Relaxed point defects in MoTi3N4 (Pm-3m)

Each is one defect in a periodic cell, named by the atoms that it adds and removes. Nearby atoms may have rearranged, and its site needn't be the most stable one. Unless it was free, the lattice is the bulk crystal's, which may come from another functional.

One N vacancy (Mo9N35Ti27), relaxed in r2SCAN:
71
Lattice="0 -4.2544 -8.5087 -8.5087 0 4.2544 -4.2544 8.5087 0" pbc="T T T"
Ti -4.267 -2.082 -6.368
N -2.123 -2.133 -6.384
N -4.254 0 -6.382
N -6.386 2.133 -6.379
Ti -4.242 2.082 -6.395
N -4.24 4.229 -6.431
Ti -6.382 4.254 -6.382
N -4.269 -4.229 -6.332
Ti -2.109 -0.013 -6.329
Mo -4.357 4.35 -4.365
N -8.511 -2.15 -4.256
Ti -2.066 -2.215 -4.265
Ti -6.379 -2.122 -4.256
N -4.238 -2.142 -4.265
Mo -8.509 0 -4.254
N -6.463 -0.001 -4.288
N -2.21 -0.028 -4.269
Ti -10.639 2.122 -4.252
N -8.507 2.15 -4.253
Ti -6.346 2.152 -4.251
N -4.222 2.172 -4.261
Mo -8.858 4.251 -4.301
N -10.554 0.001 -4.221
Mo -4.403 0.007 -4.17
Ti -2.134 2.122 -4.239
N -6.52 4.235 -4.238
Mo -12.414 4.257 -4.208
Ti -4.26 -2.086 -2.178
Ti -6.352 0.011 -2.157
Ti -2.083 0.005 -2.17
Ti -8.513 2.121 -2.163
N -4.285 4.241 -2.217
N -8.528 4.268 -2.218
Ti -8.497 -2.15 -2.131
N -6.378 -2.111 -2.117
N -8.497 -0.015 -2.08
N -10.628 2.105 -2.107
N -6.386 2.128 -2.134
Ti -4.254 2.127 -2.127
N -2.122 2.126 -2.12
Ti -10.621 4.249 -2.088
Ti -6.426 4.249 -2.084
Ti -4.249 6.341 -2.076
N -6.382 6.382 -2.127
N -4.224 0.013 -2.038
Mo -8.45 4.157 -0.096
Mo -4.105 4.248 -0.085
N -8.484 -2.035 0.018
N -6.368 -0.002 -0.018
N -1.988 0.02 -0.016
N -8.509 2.127 0
Ti -6.375 2.133 -0.015
N -4.286 2.082 0.006
Ti -2.162 2.102 -0.003
N -10.649 4.256 0.018
N -6.298 4.283 0.015
N -8.533 6.289 -0.018
Ti -10.636 6.382 0
N -4.271 6.396 0.011
Ti -6.443 6.47 0.011
Mo -4.152 -0.096 0.111
Mo -8.568 0.097 0.096
Ti -6.396 0.005 2.088
N -6.39 2.149 2.107
N -8.52 4.269 2.08
Ti -6.399 4.268 2.075
N -10.639 6.365 2.117
Ti -8.521 6.404 2.131
N -8.489 -0.014 2.218
Ti -8.504 2.133 2.163
Ti -10.666 4.243 2.157
